Relaxed surfaces of SrThAsP (R3m)

Miller indices refer to the conventional cell with roughly a = 4.3 Å, c = 20.9 Å. A slab's termination, or an adsorbate's site, needn't be the most stable one. Unless it was free, the lattice is the bulk crystal's, which may come from another functional.

A (10-14) slab (5 As, 5 P, 5 Sr and 5 Th atoms), relaxed in r2SCAN+rVV10 with the first 4 atoms held:
20
Lattice="4.3002 0 0 0 8.6513 0 0 0 28.0104" pbc="T T F"
P 0 0.116 13.909
Th 2.15 2.09 14.041
Sr 2.15 6.472 14.001
As 0 4.167 14.101
Sr 2.15 2.233 7.909
P 0 4.551 7.887
As 0 8.521 7.988
Th 2.15 6.431 8.072
P 2.15 6.639 10.883
Sr 0 4.338 10.96
Th 0 8.638 10.967
As 2.15 2.04 11.057
P 2.15 2.243 16.969
Th 0 4.195 17.1
As 2.15 6.303 17.13
Sr 0 8.617 17.057
P 0 4.426 19.985
Th 2.15 6.408 20.003
Sr 2.15 2.086 20.11
As 0 8.407 20.223

A (11-20) slab (7 As, 7 P, 7 Sr and 7 Th atoms), relaxed in r2SCAN+rVV10:
28
Lattice="7.4481 0 0 2.4827 7.0845 0 0 0 28.5205" pbc="T T F"
As 7.316 5.006 7.774
P 2.626 1.93 7.917
Sr 2.509 7.054 7.874
Th 4.945 3.418 8.043
Th 1.237 3.438 9.846
P 6.202 1.835 9.945
Sr 6.222 7.023 9.917
As 3.722 5.142 9.952
P 2.484 1.898 12.115
Th 4.958 3.417 12.149
As 7.442 5.074 12.112
Sr 2.482 7.042 12.13
P 6.19 1.876 14.26
Th 1.242 3.423 14.26
As 3.732 5.097 14.26
Sr 6.203 7.035 14.26
P 2.484 1.898 16.406
Th 4.958 3.417 16.371
As 7.442 5.074 16.409
Sr 2.482 7.042 16.391
P 6.202 1.835 18.575
As 3.722 5.142 18.568
Sr 6.222 7.023 18.603
Th 1.237 3.438 18.675
Th 4.945 3.418 20.477
P 2.626 1.93 20.603
Sr 2.509 7.054 20.647
As 7.316 5.006 20.747

A (10-17) slab (14 As, 14 P, 14 Sr and 14 Th atoms), relaxed in r2SCAN+rVV10 with the first 26 atoms held:
56
Lattice="8.6003 0 0 -2.1501 11.2114 0 0 0 32.0925" pbc="T T F"
Sr 0 5.741 12.516
Sr 4.3 5.741 12.516
As 2.15 3.55 13.239
As 6.45 3.55 13.239
Th 0 1.534 13.747
Th 4.3 1.534 13.747
P 0 10.81 14.157
P 4.3 10.81 14.157
Sr 2.15 8.627 14.87
Sr 6.45 8.627 14.87
As 0 6.436 15.593
As 4.3 6.436 15.593
Th 2.15 4.42 16.1
Th 6.45 4.42 16.1
P 0 2.485 16.51
P 4.3 2.485 16.51
Sr 2.15 0.302 17.223
Sr 6.45 0.302 17.223
As 2.15 9.322 17.946
As 6.45 9.322 17.946
Th 0 7.307 18.453
Th 4.3 7.307 18.453
P 2.15 5.371 18.863
P 6.45 5.371 18.863
Sr 0 3.188 19.576
Sr 4.3 3.188 19.576
Sr 6.45 10.768 7.924
As 4.327 8.849 8.564
As -0.025 8.853 8.565
Th 6.454 6.902 9.235
Th 2.149 6.959 9.159
P 0.021 5.044 9.5
P 4.28 5.069 9.515
Sr 2.182 2.946 10.201
Sr 6.417 2.939 10.203
As -0.001 0.714 10.756
As 4.302 0.711 10.897
Th 0.03 9.903 11.329
Th 4.271 9.901 11.327
P 2.149 7.94 11.805
P 6.452 7.953 11.852
As 2.148 0.969 20.248
As 6.452 0.986 20.305
Th 2.183 10.15 20.85
Th 6.417 10.148 20.848
P 4.298 8.206 21.188
P 0.003 8.217 21.361
Sr 2.183 6.004 21.882
Sr 6.42 6.005 21.883
As -0.033 3.912 22.704
As 4.333 3.88 22.683
Th 6.45 1.855 23.045
Th 2.146 1.951 22.952
P 0.063 0.055 23.494
P 4.236 0.058 23.495
Sr 0 9.361 24.146

A (21-34) slab (8 As, 8 P, 8 Sr and 8 Th atoms), relaxed in r2SCAN+rVV10 with the first 16 atoms held:
32
Lattice="7.5069 0 0 2.4632 11.1073 0 0 0 25.23" pbc="T T F"
P 2.597 4.419 10.531
Th 3.64 1.69 10.59
Sr 8.691 7.229 10.572
As 7.266 10.042 10.617
Sr 7.459 0.011 11.933
P 3.828 8.307 11.892
As 6.034 2.824 11.978
Th 4.872 5.579 11.951
P 2.597 1.089 13.252
Sr 1.184 3.899 13.294
As 7.266 6.713 13.338
Th 6.103 9.468 13.312
P 3.828 4.978 14.613
Th 4.872 2.249 14.672
Sr 2.416 7.788 14.654
As 8.498 10.601 14.699
As 4.804 2.401 7.938
P 2.723 7.681 7.928
Sr 8.817 10.63 7.963
Th 3.801 5.092 8.094
Sr 7.428 3.286 9.248
P 1.332 0.482 9.289
As 6.071 6.199 9.291
Th 4.754 8.94 9.343
Th 6.239 6.117 15.924
P 5.047 8.827 15.903
Sr 1.195 0.6 15.954
As 7.261 3.41 16.035
P 3.749 1.477 17.197
Th 7.167 9.979 17.164
Sr 2.308 4.379 17.275
As 8.383 7.347 17.407
